Relaxed structures from a DFT study of an adlayer of atomic O on Al/Ni-terminated NiAl(110)

They can include metastable forms and reference structures, such as a clean host or a free molecule. Learned potentials proposed many of the starting structures, and made any amorphous part.

A slab (Al32Ni32O12), relaxed in rev-vdW-DF2 with the first 32 atoms held:
76
Lattice="9.9787 0 0 -3.3262 9.408 0 0 0 22.5" pbc="T T F"
Ni 0 0 6
Al 2.495 0 6
Ni 4.989 0 6
Al 7.484 0 6
Al -0.832 2.352 6
Ni 1.663 2.352 6
Al 4.158 2.352 6
Ni 6.652 2.352 6
Ni -1.663 4.704 6
Al 0.832 4.704 6
Ni 3.326 4.704 6
Al 5.821 4.704 6
Al -2.495 7.056 6
Ni 0 7.056 6
Al 2.495 7.056 6
Ni 4.989 7.056 6
Al 0.832 1.176 8.037
Ni 3.326 1.176 8.037
Al 5.821 1.176 8.037
Ni 8.316 1.176 8.037
Ni 0 3.528 8.037
Al 2.495 3.528 8.037
Ni 4.989 3.528 8.037
Al 7.484 3.528 8.037
Al -0.832 5.88 8.037
Ni 1.663 5.88 8.037
Al 4.158 5.88 8.037
Ni 6.653 5.88 8.037
Ni -1.663 8.232 8.037
Al 0.832 8.232 8.037
Ni 3.326 8.232 8.037
Al 5.821 8.232 8.037
Ni 1.796 2.292 9.944
Ni 6.786 2.292 9.944
Ni -1.568 4.718 10.043
Ni 3.421 4.718 10.043
Al -0.908 9.314 9.977
Al 4.081 9.314 9.976
Ni 1.568 9.404 10.036
Ni 6.558 9.404 10.035
Al -0.705 2.413 10.144
Al 4.284 2.413 10.144
Al 0.919 4.68 10.06
Al 5.909 4.68 10.06
Ni 0.036 7.001 10.09
Ni 5.025 7 10.088
Al -2.472 7.065 10.188
Al 2.518 7.065 10.188
Ni 3.127 1.168 11.721
Ni 8.117 1.167 11.722
Ni 0.773 3.214 11.906
Ni 5.763 3.214 11.906
Ni 2.074 5.531 11.98
Ni 7.064 5.531 11.98
Ni -1.22 8.097 12.004
Ni 3.768 8.096 12.003
Al -0.439 5.575 12.362
Al 4.55 5.575 12.36
O 4.116 0.077 12.878
O 9.109 0.076 12.875
Al 1.561 7.908 12.941
Al 6.552 7.907 12.944
O 1.896 2.105 13.173
O 6.885 2.104 13.172
O -1.596 4.653 13.342
O 3.393 4.655 13.342
O 0.781 6.409 13.346
O 5.77 6.409 13.345
Al 0.548 0.968 13.691
Al 5.536 0.968 13.691
Al 3.379 2.956 13.675
Al 8.369 2.954 13.675
O -2.021 8.716 13.719
O 2.967 8.716 13.717
O -0.421 2.127 14.575
O 4.569 2.13 14.575

A slab (Al32Ni32O13), relaxed in rev-vdW-DF2 with the first 32 atoms held:
77
Lattice="9.9787 0 0 -3.3262 9.408 0 0 0 22.5" pbc="T T F"
Ni 0 0 6
Al 2.495 0 6
Ni 4.989 0 6
Al 7.484 0 6
Al -0.832 2.352 6
Ni 1.663 2.352 6
Al 4.158 2.352 6
Ni 6.652 2.352 6
Ni -1.663 4.704 6
Al 0.832 4.704 6
Ni 3.326 4.704 6
Al 5.821 4.704 6
Al -2.495 7.056 6
Ni 0 7.056 6
Al 2.495 7.056 6
Ni 4.989 7.056 6
Al 0.832 1.176 8.037
Ni 3.326 1.176 8.037
Al 5.821 1.176 8.037
Ni 8.316 1.176 8.037
Ni 0 3.528 8.037
Al 2.495 3.528 8.037
Ni 4.989 3.528 8.037
Al 7.484 3.528 8.037
Al -0.832 5.88 8.037
Ni 1.663 5.88 8.037
Al 4.158 5.88 8.037
Ni 6.653 5.88 8.037
Ni -1.663 8.232 8.037
Al 0.832 8.232 8.037
Ni 3.326 8.232 8.037
Al 5.821 8.232 8.037
Al 0.841 4.704 9.917
Al 4.161 9.399 9.917
Ni 5.008 0.159 10.034
Al -0.783 2.318 10.02
Ni -0.144 6.985 10.034
Ni 1.734 2.284 10.123
Al 4.201 2.38 10.079
Ni 3.416 4.674 10.118
Al 5.854 4.681 10.111
Al 2.618 6.969 10.071
Ni 5.048 6.982 10.118
Al 7.472 7.005 10.079
Ni -3.239 9.364 10.123
Al -0.829 9.406 10.104
Ni 6.722 2.381 10.153
Ni 8.312 4.629 10.153
O 1.363 7.856 11.02
Ni 8.402 0.886 11.792
Ni 0.302 3.543 11.792
Ni 3.472 1.155 11.948
Ni 1.795 5.352 11.896
Ni -1.594 8.101 11.948
Ni 3.868 8.284 11.897
Ni 5.141 3.415 11.991
Ni 6.809 5.774 11.991
Al 0.847 1.165 12.637
Al 7.816 3.293 12.576
Al 4.262 5.806 12.737
Al 1.296 7.903 12.818
O -0.659 2.23 12.922
O 2.784 6.851 12.928
O 4.755 0.167 13.291
Al 6.341 0.849 13.349
Al -0.35 5.497 13.349
O -0.235 7.22 13.291
O 2.258 1.874 13.425
O 6.414 2.567 13.364
O 8.033 4.857 13.364
O -2.678 9.005 13.425
Al 2.398 3.591 13.452
O 4.006 4.232 13.489
O 5.661 6.572 13.489
Al 5.728 8.301 13.453
O 1.058 4.629 13.939
O 4.303 9.219 13.939

A slab (Al32Ni32O13), relaxed in rev-vdW-DF2 with the first 32 atoms held:
77
Lattice="9.9787 0 0 -3.3262 9.408 0 0 0 22.5" pbc="T T F"
Ni 0 0 6
Al 2.495 0 6
Ni 4.989 0 6
Al 7.484 0 6
Al -0.832 2.352 6
Ni 1.663 2.352 6
Al 4.158 2.352 6
Ni 6.652 2.352 6
Ni -1.663 4.704 6
Al 0.832 4.704 6
Ni 3.326 4.704 6
Al 5.821 4.704 6
Al -2.495 7.056 6
Ni 0 7.056 6
Al 2.495 7.056 6
Ni 4.989 7.056 6
Al 0.832 1.176 8.037
Ni 3.326 1.176 8.037
Al 5.821 1.176 8.037
Ni 8.316 1.176 8.037
Ni 0 3.528 8.037
Al 2.495 3.528 8.037
Ni 4.989 3.528 8.037
Al 7.484 3.528 8.037
Al -0.832 5.88 8.037
Ni 1.663 5.88 8.037
Al 4.158 5.88 8.037
Ni 6.653 5.88 8.037
Ni -1.663 8.232 8.037
Al 0.832 8.232 8.037
Ni 3.326 8.232 8.037
Al 5.821 8.232 8.037
Al 2.486 0.062 9.902
Al 5.774 4.734 9.894
Ni -0.048 7.167 9.936
Ni 8.285 4.567 9.989
Al 7.492 7.029 10.03
Al -0.782 2.3 10.08
Al 4.213 2.315 10.067
Ni 6.712 2.253 10.102
Ni 1.729 2.394 10.136
Al 0.793 4.702 10.149
Al 2.556 7.017 10.106
Ni 5.039 7.093 10.135
Ni 6.648 9.336 10.15
Ni 1.772 9.372 10.114
Al 4.189 9.379 10.107
Ni 3.26 4.63 10.163
O 0.345 5.98 11.463
Ni 3.386 0.826 11.848
Ni 5.377 3.627 11.791
Ni 6.78 5.546 11.785
Ni -1.31 8.337 11.801
Ni 8.519 1.049 11.959
Ni 0.175 3.278 11.973
Ni 3.473 8.088 11.987
Ni 2.031 5.707 12.237
Al 5.889 1.153 12.533
Al 2.916 3.304 12.586
Al 6.242 8.034 12.555
O 4.406 2.236 12.827
O -2.215 6.924 12.842
Al -0.663 5.965 13.03
O 7.295 1.878 13.335
Al 7.451 3.595 13.284
O 4.831 7.301 13.328
O 9.747 0.182 13.378
Al 1.329 0.909 13.352
O 1.482 2.63 13.369
O -0.944 4.275 13.38
O 3.215 4.854 13.438
Al 4.781 5.58 13.362
O 2.32 9.027 13.391
Al 0.752 8.413 13.736
O 6.145 4.617 13.864
O 2.745 0.087 13.955
O 0.524 6.752 14.013

A slab (Al32Ni32O13), relaxed in rev-vdW-DF2 with the first 32 atoms held:
77
Lattice="9.9787 0 0 -3.3262 9.408 0 0 0 22.5" pbc="T T F"
Ni 0 0 6
Al 2.495 0 6
Ni 4.989 0 6
Al 7.484 0 6
Al -0.832 2.352 6
Ni 1.663 2.352 6
Al 4.158 2.352 6
Ni 6.652 2.352 6
Ni -1.663 4.704 6
Al 0.832 4.704 6
Ni 3.326 4.704 6
Al 5.821 4.704 6
Al -2.495 7.056 6
Ni 0 7.056 6
Al 2.495 7.056 6
Ni 4.989 7.056 6
Al 0.832 1.176 8.037
Ni 3.326 1.176 8.037
Al 5.821 1.176 8.037
Ni 8.316 1.176 8.037
Ni 0 3.528 8.037
Al 2.495 3.528 8.037
Ni 4.989 3.528 8.037
Al 7.484 3.528 8.037
Al -0.832 5.88 8.037
Ni 1.663 5.88 8.037
Al 4.158 5.88 8.037
Ni 6.653 5.88 8.037
Ni -1.663 8.232 8.037
Al 0.832 8.232 8.037
Ni 3.326 8.232 8.037
Al 5.821 8.232 8.037
Al 4.093 2.39 9.904
Al 7.426 7.104 9.904
Ni 6.584 2.205 10.016
Al 0.92 4.708 10.031
Al 5.888 4.657 10.038
Ni -1.548 4.818 10.015
Al 4.183 9.323 10.03
Ni 0.039 0.114 10.085
Ni 1.569 2.277 10.085
Ni 0.064 7.067 10.125
Al 2.5 7.052 10.079
Ni 1.674 9.344 10.125
Al -0.812 9.394 10.095
Al 9.062 2.413 10.236
Ni 3.393 4.766 10.176
Ni 4.953 6.973 10.176
Ni 3.623 1.37 11.839
Ni 5.102 3.204 11.808
Ni 6.996 5.882 11.808
Ni -1.747 7.887 11.839
O 8.41 2.872 11.944
Ni 7.956 0.978 11.999
Ni 0.065 3.934 12
Ni 1.725 5.851 11.971
Ni 3.375 8.184 11.971
Al 0.999 1.058 12.42
Al 0.727 8.307 12.502
Al 4.504 5.635 12.577
O -0.812 9.394 12.723
O 6.024 4.56 12.925
O 9.518 0.352 13.155
O 1.177 2.669 13.154
Al 2.786 3.296 13.218
Al 6.137 8.034 13.217
O 3.033 4.993 13.322
O 4.619 7.236 13.321
Al 7.498 3.518 13.401
O 0.511 6.775 13.362
O 2.099 9.022 13.362
Al 5.516 1.312 13.654
Al -1.06 6.123 13.652
O 4.009 2.192 13.81
O -2.393 7.249 13.809
O 6.962 2.047 14.135
O -1.27 4.513 14.131

A slab (Al32Ni32O13), relaxed in rev-vdW-DF2 with the first 32 atoms held:
77
Lattice="9.9787 0 0 -3.3262 9.408 0 0 0 22.5" pbc="T T F"
Ni 0 0 6
Al 2.495 0 6
Ni 4.989 0 6
Al 7.484 0 6
Al -0.832 2.352 6
Ni 1.663 2.352 6
Al 4.158 2.352 6
Ni 6.652 2.352 6
Ni -1.663 4.704 6
Al 0.832 4.704 6
Ni 3.326 4.704 6
Al 5.821 4.704 6
Al -2.495 7.056 6
Ni 0 7.056 6
Al 2.495 7.056 6
Ni 4.989 7.056 6
Al 0.832 1.176 8.037
Ni 3.326 1.176 8.037
Al 5.821 1.176 8.037
Ni 8.316 1.176 8.037
Ni 0 3.528 8.037
Al 2.495 3.528 8.037
Ni 4.989 3.528 8.037
Al 7.484 3.528 8.037
Al -0.832 5.88 8.037
Ni 1.663 5.88 8.037
Al 4.158 5.88 8.037
Ni 6.653 5.88 8.037
Ni -1.663 8.232 8.037
Al 0.832 8.232 8.037
Ni 3.326 8.232 8.037
Al 5.821 8.232 8.037
Al 4.093 2.391 9.903
Al 7.425 7.105 9.903
Ni 6.582 2.207 10.015
Al 0.917 4.71 10.032
Al 5.886 4.658 10.041
Ni -1.551 4.819 10.015
Al 4.181 9.325 10.031
Ni 0.037 0.115 10.087
Ni 1.568 2.279 10.085
Ni 0.062 7.068 10.127
Al 2.498 7.053 10.079
Ni 1.672 9.346 10.126
Al -0.814 9.396 10.094
Al 9.06 2.414 10.236
Ni 3.39 4.767 10.177
Ni 4.951 6.974 10.178
Ni 3.613 1.373 11.838
Ni 5.093 3.205 11.81
Ni 6.993 5.891 11.809
Ni -1.752 7.897 11.837
O 8.405 2.875 11.944
Ni 7.951 0.981 11.999
Ni 0.057 3.94 12
Ni 1.717 5.856 11.972
Ni 3.368 8.189 11.971
Al 0.994 1.061 12.424
Al 0.721 8.312 12.506
Al 4.499 5.639 12.575
O -0.818 9.399 12.73
O 6.021 4.563 12.918
O 9.511 0.357 13.157
O 1.17 2.675 13.154
Al 2.779 3.303 13.208
Al 6.13 8.039 13.211
O 3.027 5 13.32
O 4.613 7.24 13.321
Al 7.493 3.522 13.4
O 0.506 6.781 13.368
O 2.093 9.027 13.365
Al 5.511 1.316 13.657
Al -1.063 6.127 13.654
O 4.007 2.203 13.8
O -2.402 7.247 13.801
O 6.955 2.055 14.139
O -1.276 4.518 14.131

A slab (Al32Ni32O14), relaxed in rev-vdW-DF2 with the first 32 atoms held:
78
Lattice="9.9787 0 0 -3.3262 9.408 0 0 0 22.5" pbc="T T F"
Ni 0 0 6
Al 2.495 0 6
Ni 4.989 0 6
Al 7.484 0 6
Al -0.832 2.352 6
Ni 1.663 2.352 6
Al 4.158 2.352 6
Ni 6.652 2.352 6
Ni -1.663 4.704 6
Al 0.832 4.704 6
Ni 3.326 4.704 6
Al 5.821 4.704 6
Al -2.495 7.056 6
Ni 0 7.056 6
Al 2.495 7.056 6
Ni 4.989 7.056 6
Al 0.832 1.176 8.037
Ni 3.326 1.176 8.037
Al 5.821 1.176 8.037
Ni 8.316 1.176 8.037
Ni 0 3.528 8.037
Al 2.495 3.528 8.037
Ni 4.989 3.528 8.037
Al 7.484 3.528 8.037
Al -0.832 5.88 8.037
Ni 1.663 5.88 8.037
Al 4.158 5.88 8.037
Ni 6.653 5.88 8.037
Ni -1.663 8.232 8.037
Al 0.832 8.232 8.037
Ni 3.326 8.232 8.037
Al 5.821 8.232 8.037
Al 4.232 2.317 9.92
Ni 8.305 4.584 9.881
Ni -0.017 0.056 9.977
Ni 1.758 2.297 10.002
Al 5.773 4.721 10.014
Ni 0.086 7.137 9.977
Ni 4.937 7.08 10.004
Al -0.817 9.407 10.003
Ni 6.745 2.34 10.065
Ni 3.321 4.646 10.084
Al -2.277 6.887 10.101
Al 7.449 0.029 10.193
Al -0.752 2.347 10.219
Al 0.837 4.572 10.174
Al 2.55 6.995 10.156
Ni 1.719 9.361 10.376
O 6.536 7.804 11.06
O 0.601 5.764 11.533
Ni 3.278 1.359 11.771
Ni 5.204 3.275 11.771
Ni 7.061 5.016 11.907
Ni 8.757 0.917 12.024
Ni 3.587 7.913 12.047
Ni -0.571 8.338 12.032
Ni 0.765 2.877 12.153
Ni 2.258 5.29 12.333
Al 5.859 0.885 12.754
O -1.87 6.588 12.801
Al 6.643 7.687 12.842
Al -0.386 5.596 13.086
O 7.4 1.564 13.341
O 4.557 2.034 13.31
O -0.663 3.861 13.287
O 5.098 6.987 13.276
Al 7.678 3.257 13.357
Al 5.059 5.264 13.366
O -3.257 9.33 13.412
Al 3.055 2.992 13.57
O 2.485 8.73 13.59
Al 1.609 0.659 13.682
O 3.459 4.683 13.721
O 6.524 4.46 13.936
Al 1.004 7.957 13.964
O -0.473 8.867 14.006
O 0.784 6.284 14.172
O 1.793 2.204 14.436

A slab (Al32Ni32O14), relaxed in rev-vdW-DF2 with the first 32 atoms held:
78
Lattice="9.9787 0 0 -3.3262 9.408 0 0 0 22.5" pbc="T T F"
Ni 0 0 6
Al 2.495 0 6
Ni 4.989 0 6
Al 7.484 0 6
Al -0.832 2.352 6
Ni 1.663 2.352 6
Al 4.158 2.352 6
Ni 6.652 2.352 6
Ni -1.663 4.704 6
Al 0.832 4.704 6
Ni 3.326 4.704 6
Al 5.821 4.704 6
Al -2.495 7.056 6
Ni 0 7.056 6
Al 2.495 7.056 6
Ni 4.989 7.056 6
Al 0.832 1.176 8.037
Ni 3.326 1.176 8.037
Al 5.821 1.176 8.037
Ni 8.316 1.176 8.037
Ni 0 3.528 8.037
Al 2.495 3.528 8.037
Ni 4.989 3.528 8.037
Al 7.484 3.528 8.037
Al -0.832 5.88 8.037
Ni 1.663 5.88 8.037
Al 4.158 5.88 8.037
Ni 6.653 5.88 8.037
Ni -1.663 8.232 8.037
Al 0.832 8.232 8.037
Ni 3.326 8.232 8.037
Al 5.821 8.232 8.037
Al 4.231 2.322 9.918
Ni 8.304 4.587 9.879
Ni -0.012 0.063 9.98
Ni 1.765 2.293 10.011
Al 5.773 4.718 10.014
Ni 0.078 7.134 9.977
Ni 4.933 7.073 10.002
Al -0.814 9.404 10.003
Ni 6.75 2.336 10.065
Ni 3.318 4.648 10.086
Al -2.284 6.889 10.096
Al 7.458 0.025 10.187
Al -0.748 2.353 10.222
Al 0.837 4.567 10.184
Al 2.546 6.995 10.152
Ni 1.732 9.361 10.341
O 6.526 7.803 11.053
O 0.589 5.777 11.526
Ni 3.325 1.32 11.766
Ni 5.21 3.268 11.77
Ni 7.059 5.021 11.906
Ni 8.744 0.923 12.02
Ni 3.583 7.915 12.041
Ni -0.602 8.328 12.037
Ni 0.757 2.883 12.158
Ni 2.249 5.319 12.327
Al 5.865 0.895 12.75
O -1.872 6.606 12.799
Al 6.631 7.692 12.835
Al -0.393 5.607 13.084
O 7.401 1.571 13.35
O 4.562 2.039 13.323
O -0.675 3.876 13.288
O 5.088 6.994 13.272
Al 7.67 3.267 13.364
Al 5.054 5.27 13.354
O -3.272 9.338 13.398
Al 3.06 3.009 13.511
Al 1.6 0.664 13.636
O 2.478 8.737 13.576
O 3.451 4.697 13.706
O 6.518 4.474 13.936
Al 0.992 7.976 13.953
O -0.485 8.887 14.016
O 0.78 6.301 14.162
O 1.744 2.246 14.323

A slab (Al32Ni32O14), relaxed in rev-vdW-DF2 with the first 32 atoms held:
78
Lattice="9.9787 0 0 -3.3262 9.408 0 0 0 22.5" pbc="T T F"
Ni 0 0 6
Al 2.495 0 6
Ni 4.989 0 6
Al 7.484 0 6
Al -0.832 2.352 6
Ni 1.663 2.352 6
Al 4.158 2.352 6
Ni 6.652 2.352 6
Ni -1.663 4.704 6
Al 0.832 4.704 6
Ni 3.326 4.704 6
Al 5.821 4.704 6
Al -2.495 7.056 6
Ni 0 7.056 6
Al 2.495 7.056 6
Ni 4.989 7.056 6
Al 0.832 1.176 8.037
Ni 3.326 1.176 8.037
Al 5.821 1.176 8.037
Ni 8.316 1.176 8.037
Ni 0 3.528 8.037
Al 2.495 3.528 8.037
Ni 4.989 3.528 8.037
Al 7.484 3.528 8.037
Al -0.832 5.88 8.037
Ni 1.663 5.88 8.037
Al 4.158 5.88 8.037
Ni 6.653 5.88 8.037
Ni -1.663 8.232 8.037
Al 0.832 8.232 8.037
Ni 3.326 8.232 8.037
Al 5.821 8.232 8.037
Al 2.445 0.021 9.98
Ni 9.943 0.07 10.013
Al -0.797 2.301 10.037
Ni 8.317 4.557 9.974
Al 5.785 4.744 9.979
Al 2.555 7.04 10.035
Ni 0.14 7.104 9.975
Ni 4.912 7.066 10.012
Al 7.456 0.02 10.102
Al 4.205 2.318 10.093
Ni 6.692 2.298 10.097
Ni 1.738 2.451 10.098
Ni 3.259 4.6 10.098
Al -2.274 6.9 10.082
Ni 1.728 9.388 10.098
Al 0.761 4.754 10.352
O 6.485 7.763 11.062
Ni 3.46 0.727 11.876
Ni 5.456 3.55 11.874
Ni 7.097 5.199 11.938
Ni -0.874 8.039 11.938
Ni 8.473 1.084 11.977
Ni -0.219 3.232 12.043
Ni 1.869 6.186 12.041
Ni 3.465 8.115 11.975
O 0.28 5.094 12.168
Al 2.806 3.307 12.441
Al 5.883 1.132 12.589
O 4.33 2.23 12.798
Al 6.456 7.784 12.855
O -2.022 6.721 13.007
Al 1.347 0.872 13.239
O 1.363 2.591 13.197
O 3 4.907 13.195
Al 4.615 5.497 13.232
O 9.823 0.058 13.311
O 4.881 7.184 13.305
O 7.249 1.844 13.465
O 2.341 9.013 13.463
Al -0.589 5.709 13.654
O 2.756 0.012 13.819
Al 7.391 3.525 13.812
O 5.897 4.457 13.814
Al 0.804 8.32 13.814
O -1.204 4.284 14.42
O 0.549 6.762 14.421

A slab (Al32Ni32O14), relaxed in rev-vdW-DF2 with the first 32 atoms held:
78
Lattice="9.9787 0 0 -3.3262 9.408 0 0 0 22.5" pbc="T T F"
Ni 0 0 6
Al 2.495 0 6
Ni 4.989 0 6
Al 7.484 0 6
Al -0.832 2.352 6
Ni 1.663 2.352 6
Al 4.158 2.352 6
Ni 6.652 2.352 6
Ni -1.663 4.704 6
Al 0.832 4.704 6
Ni 3.326 4.704 6
Al 5.821 4.704 6
Al -2.495 7.056 6
Ni 0 7.056 6
Al 2.495 7.056 6
Ni 4.989 7.056 6
Al 0.832 1.176 8.037
Ni 3.326 1.176 8.037
Al 5.821 1.176 8.037
Ni 8.316 1.176 8.037
Ni 0 3.528 8.037
Al 2.495 3.528 8.037
Ni 4.989 3.528 8.037
Al 7.484 3.528 8.037
Al -0.832 5.88 8.037
Ni 1.663 5.88 8.037
Al 4.158 5.88 8.037
Ni 6.653 5.88 8.037
Ni -1.663 8.232 8.037
Al 0.832 8.232 8.037
Ni 3.326 8.232 8.037
Al 5.821 8.232 8.037
Ni 4.967 0.179 9.902
Al -0.814 2.311 9.948
Ni -0.123 7.011 9.897
Ni -3.292 9.36 9.893
Ni 1.656 2.35 10.024
Ni 6.591 2.36 10.048
Al 0.868 4.676 10.046
Ni 3.326 4.764 10.008
Ni 4.989 7.044 10.004
Al 7.574 0.023 10.08
Al 2.214 7.305 10.082
Ni 8.286 4.625 10.212
Al 7.473 7.047 10.226
Al 4.147 2.466 10.28
Al 5.861 4.71 10.263
Al -0.803 9.381 10.303
O 3.323 6.478 11.145
Ni 8.169 1.575 11.833
Ni 6.174 0.109 11.926
Ni 0.258 3.154 11.858
Ni -0.171 5.625 11.854
O 2.459 0.01 12.104
Ni 0.555 0.66 12.089
Ni 4.426 4.07 12.13
Ni 6.207 6.416 12.09
Ni 2.768 2.101 12.22
Al 7.545 4.254 12.768
Al 3.221 6.858 12.912
O 1.884 8.1 12.895
O 5.982 3.588 13.323
O 4.827 7.504 13.277
O 8.76 3.058 13.355
Al 0.378 9.018 13.4
Al 5.724 1.896 13.487
O 3.148 5.223 13.535
Al 5.093 9.198 13.498
O 7.523 5.852 13.589
O 4.099 1.332 13.66
O 0.348 5.59 13.729
Al 1.656 4.399 13.763
O 6.957 0.72 13.879
Al 0.11 2.142 14.13
Al -1 6.608 14.124
O -0.109 0.432 14.227
O -0.543 8.154 14.581
O 1.304 3.115 14.862

A slab (Al32Ni32O15), relaxed in rev-vdW-DF2 with the first 32 atoms held:
79
Lattice="9.9787 0 0 -3.3262 9.408 0 0 0 22.5" pbc="T T F"
Ni 0 0 6
Al 2.495 0 6
Ni 4.989 0 6
Al 7.484 0 6
Al -0.832 2.352 6
Ni 1.663 2.352 6
Al 4.158 2.352 6
Ni 6.652 2.352 6
Ni -1.663 4.704 6
Al 0.832 4.704 6
Ni 3.326 4.704 6
Al 5.821 4.704 6
Al -2.495 7.056 6
Ni 0 7.056 6
Al 2.495 7.056 6
Ni 4.989 7.056 6
Al 0.832 1.176 8.037
Ni 3.326 1.176 8.037
Al 5.821 1.176 8.037
Ni 8.316 1.176 8.037
Ni 0 3.528 8.037
Al 2.495 3.528 8.037
Ni 4.989 3.528 8.037
Al 7.484 3.528 8.037
Al -0.832 5.88 8.037
Ni 1.663 5.88 8.037
Al 4.158 5.88 8.037
Ni 6.653 5.88 8.037
Ni -1.663 8.232 8.037
Al 0.832 8.232 8.037
Ni 3.326 8.232 8.037
Al 5.821 8.232 8.037
Ni 8.34 4.562 9.845
Ni 6.746 2.326 9.915
Ni 0.108 7.106 9.935
Ni 1.72 9.327 9.864
Ni 1.748 2.281 9.97
Al 5.763 4.774 10.01
Ni 4.9 7.115 9.971
Al 2.531 -0.001 10.124
Ni 0.018 0.077 10.062
Ni 3.286 4.71 10.074
Al -2.288 6.847 10.062
Al 4.202 2.292 10.187
Al 0.823 4.551 10.216
Al 7.481 0.068 10.275
Al -0.798 2.315 10.293
Al 2.538 7.067 10.614
O 6.588 7.756 11.085
O 0.475 5.672 11.593
Ni 5.695 3.289 11.754
Ni 0.595 8.642 11.82
Ni 5.827 0.971 11.901
Ni 7.231 5.035 11.866
Ni 0.657 2.804 12.139
Ni 8.818 0.867 12.286
Ni 2.104 5.073 12.402
O 2.319 7.339 12.434
Ni 3.917 8.409 12.386
Al 6.725 7.573 12.876
O -1.935 6.402 13.032
Al 2.084 0.232 13.224
O 2.214 1.951 13.236
Al 3.804 2.642 13.172
Al 5.022 5.256 13.176
Al -0.411 5.527 13.208
O -0.722 3.784 13.279
O 5.145 6.968 13.345
Al 7.718 2.985 13.408
O -2.9 9.191 13.376
O 3.543 4.387 13.467
O 6.376 4.169 13.61
O 0.05 8.563 13.674
O 5.039 1.612 13.868
Al 1.486 7.554 14.109
O 7.835 1.48 14.264
O 0.878 5.944 14.28
Al 6.353 0.566 14.357
O 2.617 8.471 15.04

A slab (Al32Ni32O15), relaxed in rev-vdW-DF2 with the first 32 atoms held:
79
Lattice="9.9787 0 0 -3.3262 9.408 0 0 0 22.5" pbc="T T F"
Ni 0 0 6
Al 2.495 0 6
Ni 4.989 0 6
Al 7.484 0 6
Al -0.832 2.352 6
Ni 1.663 2.352 6
Al 4.158 2.352 6
Ni 6.652 2.352 6
Ni -1.663 4.704 6
Al 0.832 4.704 6
Ni 3.326 4.704 6
Al 5.821 4.704 6
Al -2.495 7.056 6
Ni 0 7.056 6
Al 2.495 7.056 6
Ni 4.989 7.056 6
Al 0.832 1.176 8.037
Ni 3.326 1.176 8.037
Al 5.821 1.176 8.037
Ni 8.316 1.176 8.037
Ni 0 3.528 8.037
Al 2.495 3.528 8.037
Ni 4.989 3.528 8.037
Al 7.484 3.528 8.037
Al -0.832 5.88 8.037
Ni 1.663 5.88 8.037
Al 4.158 5.88 8.037
Ni 6.653 5.88 8.037
Ni -1.663 8.232 8.037
Al 0.832 8.232 8.037
Ni 3.326 8.232 8.037
Al 5.821 8.232 8.037
Ni 1.701 2.256 9.95
Ni 8.268 4.633 9.907
Ni 3.212 4.803 9.897
Ni 0.11 6.935 9.902
Al 2.5 7.187 9.901
Ni 5.085 0.163 10.022
Ni 6.491 2.429 9.964
Ni 5.018 7.05 9.967
Ni -3.273 9.4 9.979
Al 9.134 2.276 10.146
Al 7.452 7.001 10.119
Al 0.77 4.568 10.163
Al 5.837 4.745 10.23
Al 4.203 9.403 10.224
Al -0.771 9.325 10.285
Al 4.084 2.597 10.705
O -1.21 7.382 11.37
O 3.748 0.182 11.714
Ni 1.878 6.037 11.725
Ni 7.545 1.692 11.9
Ni 3.775 7.566 11.875
Ni -0.891 3.718 11.997
Ni 4.223 5.018 12.021
Ni 6.036 6.569 12.131
Ni -2.396 8.682 12.246
Ni 2.352 1.363 12.314
O 3.502 3.248 12.359
O 0.407 5.095 12.659
Al -0.849 6.42 12.938
O 2.252 7.585 13.119
Al 1.975 3.986 13.244
O 1.183 2.407 13.325
O 7.485 5.83 13.325
Al 0.884 8.765 13.332
O 9.869 0.075 13.566
Al -0.495 1.824 13.568
Al 4.958 8.702 13.669
O 7.591 1.003 13.851
Al 7.329 4.197 13.864
O -0.376 7.743 13.898
O -1.127 3.402 14.09
Al 5.986 1.704 14.215
Al 3.246 6.545 14.211
O 4.708 0.645 14.344
O 5.967 3.386 14.456
O 2.626 4.988 14.499
O 4.458 7.559 14.874

A slab (Al32Ni32O15), relaxed in rev-vdW-DF2 with the first 32 atoms held:
79
Lattice="9.9787 0 0 -3.3262 9.408 0 0 0 22.5" pbc="T T F"
Ni 0 0 6
Al 2.495 0 6
Ni 4.989 0 6
Al 7.484 0 6
Al -0.832 2.352 6
Ni 1.663 2.352 6
Al 4.158 2.352 6
Ni 6.652 2.352 6
Ni -1.663 4.704 6
Al 0.832 4.704 6
Ni 3.326 4.704 6
Al 5.821 4.704 6
Al -2.495 7.056 6
Ni 0 7.056 6
Al 2.495 7.056 6
Ni 4.989 7.056 6
Al 0.832 1.176 8.037
Ni 3.326 1.176 8.037
Al 5.821 1.176 8.037
Ni 8.316 1.176 8.037
Ni 0 3.528 8.037
Al 2.495 3.528 8.037
Ni 4.989 3.528 8.037
Al 7.484 3.528 8.037
Al -0.832 5.88 8.037
Ni 1.663 5.88 8.037
Al 4.158 5.88 8.037
Ni 6.653 5.88 8.037
Ni -1.663 8.232 8.037
Al 0.832 8.232 8.037
Ni 3.326 8.232 8.037
Al 5.821 8.232 8.037
Ni 1.602 2.455 9.848
Ni -0.115 7.11 9.927
Ni 5.012 0.17 10.007
Al -0.835 2.378 9.989
Al 0.82 4.76 9.982
Ni 4.995 7.03 9.995
Ni 6.595 9.357 9.989
Al 7.529 0.043 10.053
Ni 6.612 2.365 10.064
Ni 3.329 4.549 10.138
Al 7.441 7.042 10.073
Al 2.292 7.261 10.141
Al 2.462 0.117 10.2
Al 5.792 4.612 10.23
Ni 8.233 4.714 10.17
O 3.461 6.357 11.15
O 3.62 0.666 11.605
Al 3.041 2.469 11.742
Ni 0.644 1.332 11.75
Ni -0.111 3.721 11.821
Ni 8.157 1.601 11.892
Ni 0.836 6.088 11.873
Ni -2.163 8.45 11.899
Ni 6.331 6.257 11.99
Ni 3.078 9.384 12.036
Ni 4.685 4.029 12.307
O 1.987 7.829 12.805
O 1.617 2.733 12.939
Al 7.399 3.847 12.875
Al 3.441 6.682 12.94
Al 0.577 8.968 13.097
O 5.029 7.396 13.254
O 8.814 2.89 13.433
Al -0.981 6.313 13.372
O -0.914 8.048 13.352
O 7.485 5.51 13.463
Al 5.348 9.095 13.537
O 5.933 3.213 13.641
O 3.263 5.086 13.663
O 0.538 5.545 13.737
O 7.108 0.428 13.929
Al 5.771 1.534 13.986
Al 1.763 4.31 14.137
O 4.267 0.801 14.246
O 0.018 0.465 14.32
Al 0.286 2.174 14.315
O 1.067 3.3 15.361
